Relaxed structures: Fm-3m RaF2(111) on Fd-3m Si(110)

5 cells of RaF2(111) on 4 of Si(110), with [1-21] along [1-10]; the film is strained by −1.3% and −3.3% in the plane and +1.9% along its normal. The learned potential PET-MAD placed the film on the substrate, for up to three pairs of terminations. DFT then relaxed up to 6 Å on each side of the interface, with the rest of the substrate held and the rest of the film rigid, and the same atoms of each slab alone.

The interface (50 F, 8 H, 25 Ra and 96 Si atoms), relaxed in r2SCAN+rVV10:
179
Lattice="-7.6806 0 0 -3.8403 -10.862 0 0 0 56" pbc="T T F"
H -7.673 -8.639 7.291
H -3.832 -8.639 7.291
H -9.589 -6.282 7.291
H -5.749 -6.282 7.291
H -7.673 -3.208 7.291
H -3.832 -3.208 7.291
H -5.749 -0.851 7.291
H -1.909 -0.851 7.291
Si -9.593 -10.842 8.507
Si -5.753 -10.842 8.507
Si -7.672 -9.507 8.508
Si -3.832 -9.507 8.508
Si -5.753 -5.411 8.507
Si -1.913 -5.411 8.507
Si -7.672 -4.076 8.508
Si -3.832 -4.076 8.508
Si -7.675 -8.139 10.408
Si -3.834 -8.139 10.408
Si -9.594 -6.785 10.406
Si -5.754 -6.785 10.406
Si -7.675 -2.708 10.408
Si -3.835 -2.708 10.408
Si -5.754 -1.354 10.406
Si -1.913 -1.354 10.406
Si -9.598 -10.858 12.321
Si -5.758 -10.858 12.321
Si -7.677 -9.503 12.32
Si -3.836 -9.503 12.32
Si -9.598 -5.427 12.321
Si -5.758 -5.427 12.321
Si -7.677 -4.072 12.32
Si -3.836 -4.072 12.32
Si -7.681 -8.146 14.235
Si -3.84 -8.146 14.235
Si -9.601 -6.789 14.235
Si -5.76 -6.789 14.235
Si -7.681 -2.716 14.235
Si -3.84 -2.716 14.235
Si -5.76 -1.358 14.235
Si -1.92 -1.358 14.235
Si -7.681 -9.504 16.155
Si -3.84 -9.504 16.155
Si -5.76 -5.431 16.155
Si -1.92 -5.431 16.155
Si -7.681 -4.073 16.155
Si -3.84 -4.073 16.155
Si -5.76 0 16.155
Si -1.92 0 16.155
Si -7.681 -8.146 18.075
Si -3.84 -8.146 18.075
Si -9.601 -6.789 18.075
Si -5.76 -6.789 18.075
Si -7.681 -2.716 18.075
Si -3.84 -2.716 18.075
Si -5.76 -1.358 18.075
Si -1.92 -1.358 18.075
Si -7.681 -9.504 19.995
Si -3.84 -9.504 19.995
Si -5.76 -5.431 19.995
Si -1.92 -5.431 19.995
Si -7.681 -4.073 19.995
Si -3.84 -4.073 19.995
Si -5.76 0 19.995
Si -1.92 0 19.995
Si -7.681 -8.146 21.915
Si -3.84 -8.146 21.915
Si -9.601 -6.789 21.915
Si -5.76 -6.789 21.915
Si -7.681 -2.716 21.915
Si -3.84 -2.716 21.915
Si -5.76 -1.358 21.915
Si -1.92 -1.358 21.915
Si -7.681 -9.504 23.835
Si -3.84 -9.504 23.835
Si -5.76 -5.431 23.835
Si -1.92 -5.431 23.835
Si -7.681 -4.073 23.835
Si -3.84 -4.073 23.835
Si -5.76 0 23.835
Si -1.92 0 23.835
Si -7.684 -8.139 25.728
Si -3.846 -8.137 25.747
Si -9.591 -6.781 25.779
Si -5.765 -6.786 25.753
Si -7.699 -2.725 25.784
Si -3.83 -2.729 25.776
Si -5.772 -1.361 25.78
Si -1.932 -1.338 25.777
Si -9.68 -10.797 27.672
Si -5.823 -10.836 27.705
Si -7.738 -9.466 27.679
Si -3.921 -9.443 27.689
Si -5.769 -5.402 27.656
Si -3.757 -4.189 27.687
Si -9.469 -5.525 27.775
Si -7.653 -4.006 27.764
Si -3.703 -2.382 29.116
Si -7.891 -7.723 29.236
Si -5.741 -6.832 29.534
Si -5.825 -1.411 29.491
Si -3.886 -8.276 29.688
Si -1.79 -1.279 29.667
Si -7.674 -2.839 29.807
Si -9.835 -6.669 29.898
F -5.709 -5.866 30.891
F -5.649 -0.549 30.924
Ra -4.419 -2.99 32.765
Ra -8.065 -9.219 32.89
Ra -8.403 -5.058 32.931
Ra -0.712 -0.85 32.99
Ra -4.192 -7.588 33.057
F -3.475 -0.746 33.423
F -6.68 -6.93 33.502
F -3.438 -5.186 33.521
F -10.477 -9.896 33.575
F -6.825 -2.96 33.64
F -1.971 -2.955 33.855
F -5.661 -9.533 34.027
F -9.425 -7.289 34.031
F -4.449 -2.969 35.415
F -8.217 -9.541 35.509
F -8.154 -5.117 35.55
F -4.384 -7.28 35.646
F -0.484 -0.832 35.589
Ra -6.938 -7.349 36.437
Ra -3.049 -5.122 36.427
Ra -3.06 -0.815 36.406
Ra -10.746 -9.483 36.469
Ra -6.909 -2.984 36.517
F -5.613 -9.496 37.436
F -9.453 -7.324 37.436
F -5.613 -5.151 37.436
F -1.772 -2.979 37.436
F -5.613 -0.806 37.436
F -10.764 -9.491 39.226
F -6.923 -7.319 39.226
F -3.083 -5.146 39.226
F -6.923 -2.974 39.226
F -3.083 -0.802 39.226
Ra -5.628 -9.492 40.202
Ra -9.469 -7.32 40.202
Ra -5.628 -5.148 40.202
Ra -1.788 -2.975 40.202
Ra -5.628 -0.803 40.202
F -8.173 -9.496 41.176
F -4.333 -7.324 41.176
F -8.173 -5.151 41.176
F -4.333 -2.979 41.176
F -0.492 -0.806 41.176
F -5.643 -9.491 42.966
F -9.483 -7.319 42.966
F -5.643 -5.146 42.966
F -1.803 -2.974 42.966
F -5.643 -0.802 42.966
Ra -8.189 -9.492 43.941
Ra -4.348 -7.32 43.941
Ra -8.189 -5.148 43.941
Ra -4.348 -2.975 43.941
Ra -0.508 -0.803 43.941
F -10.726 -9.495 45.007
F -6.886 -7.323 45.007
F -3.045 -5.15 45.007
F -6.886 -2.978 45.007
F -3.045 -0.805 45.007
F -8.195 -9.496 46.732
F -4.355 -7.324 46.732
F -8.195 -5.152 46.732
F -4.355 -2.979 46.732
F -0.514 -0.807 46.732
Ra -10.733 -9.499 47.793
Ra -6.893 -7.327 47.793
Ra -3.053 -5.154 47.793
Ra -6.893 -2.982 47.793
Ra -3.053 -0.809 47.793
F -5.594 -9.5 48.66
F -9.434 -7.328 48.66
F -5.594 -5.156 48.66
F -1.753 -2.983 48.66
F -5.594 -0.811 48.66

The strained slab of Fm-3m RaF2(111) alone (50 F and 25 Ra atoms), relaxed in r2SCAN+rVV10:
75
Lattice="-7.6806 0 0 -3.8403 -10.862 0 0 0 30.24" pbc="T T F"
F -5.725 -9.607 6.784
F -9.565 -7.434 6.784
F -5.725 -5.262 6.784
F -1.884 -3.089 6.784
F -5.725 -0.917 6.784
Ra -8.27 -9.607 7.666
Ra -4.43 -7.434 7.666
Ra -8.27 -5.262 7.666
Ra -4.43 -3.089 7.666
Ra -0.59 -0.917 7.666
F -10.815 -9.607 8.667
F -6.975 -7.434 8.667
F -3.135 -5.262 8.667
F -6.975 -3.089 8.667
F -3.134 -0.917 8.667
F -8.277 -9.606 10.402
F -4.437 -7.434 10.402
F -8.277 -5.262 10.402
F -4.437 -3.089 10.401
F -0.597 -0.917 10.402
Ra -10.819 -9.606 11.405
Ra -6.979 -7.434 11.405
Ra -3.139 -5.262 11.405
Ra -6.979 -3.089 11.405
Ra -3.139 -0.917 11.405
F -5.68 -9.607 12.387
F -9.52 -7.434 12.387
F -5.68 -5.262 12.387
F -1.84 -3.089 12.387
F -5.68 -0.917 12.387
F -10.831 -9.602 14.177
F -6.99 -7.429 14.177
F -3.15 -5.257 14.177
F -6.99 -3.084 14.177
F -3.15 -0.912 14.177
Ra -5.696 -9.603 15.152
Ra -9.536 -7.431 15.152
Ra -5.696 -5.258 15.152
Ra -1.855 -3.086 15.152
Ra -5.696 -0.913 15.152
F -8.24 -9.607 16.127
F -4.4 -7.434 16.127
F -8.24 -5.262 16.127
F -4.4 -3.089 16.127
F -0.559 -0.917 16.127
F -5.71 -9.602 17.917
F -9.55 -7.429 17.917
F -5.71 -5.257 17.917
F -1.87 -3.084 17.917
F -5.71 -0.912 17.917
Ra -8.256 -9.603 18.892
Ra -4.415 -7.431 18.892
Ra -8.256 -5.258 18.892
Ra -4.415 -3.086 18.892
Ra -0.575 -0.913 18.892
F -10.793 -9.605 19.957
F -6.953 -7.433 19.957
F -3.112 -5.261 19.957
F -6.953 -3.088 19.957
F -3.112 -0.916 19.957
F -8.262 -9.607 21.683
F -4.422 -7.435 21.683
F -8.262 -5.262 21.683
F -4.422 -3.09 21.683
F -0.581 -0.917 21.683
Ra -10.801 -9.61 22.744
Ra -6.96 -7.437 22.744
Ra -3.12 -5.265 22.744
Ra -6.96 -3.092 22.744
Ra -3.12 -0.92 22.744
F -5.661 -9.611 23.61
F -9.501 -7.438 23.61
F -5.661 -5.266 23.61
F -1.82 -3.094 23.61
F -5.661 -0.921 23.61
